Relaxed surfaces of Ca3NiSn3 (C2/m)

Miller indices refer to the conventional cell with roughly a = 11.0 Å, b = 4.5 Å, c = 14.8 Å, beta = 110.0°. A slab's termination, or an adsorbate's site, needn't be the most stable one. Unless it was free, the lattice is the bulk crystal's, which may come from another functional.

A (20-1) slab (12 Ca, 4 Ni and 12 Sn atoms), relaxed in LDA:
28
Lattice="4.498 0 0 2.249 13.8559 0 0 0 24.1686" pbc="T T F"
Ca 2.249 8.51 7.763
Ca 2.25 12.748 7.791
Ca 4.499 3.388 8.017
Sn 2.25 1.118 8.288
Sn 4.499 6.418 8.304
Sn 4.498 10.535 8.384
Ni 2.25 5.506 9.001
Ni 4.497 8.452 9.913
Sn 2.25 3.289 10.235
Sn 4.498 12.795 10.167
Sn 2.249 7.475 10.706
Ca 2.249 10.594 10.709
Ca 4.498 1.068 10.82
Ca 4.499 5.224 11.254
Ca 4.497 8.452 12.915
Ca 4.498 12.609 13.348
Ca 2.249 3.082 13.459
Sn 2.249 6.201 13.463
Sn 2.248 10.388 13.934
Sn 4.498 0.881 14.001
Ni 4.499 5.224 14.255
Ni 2.248 8.171 15.167
Sn 4.498 3.142 15.784
Sn 4.497 7.259 15.864
Sn 2.248 12.559 15.881
Ca 4.497 10.289 16.152
Ca 2.248 0.929 16.377
Ca 2.249 5.167 16.405
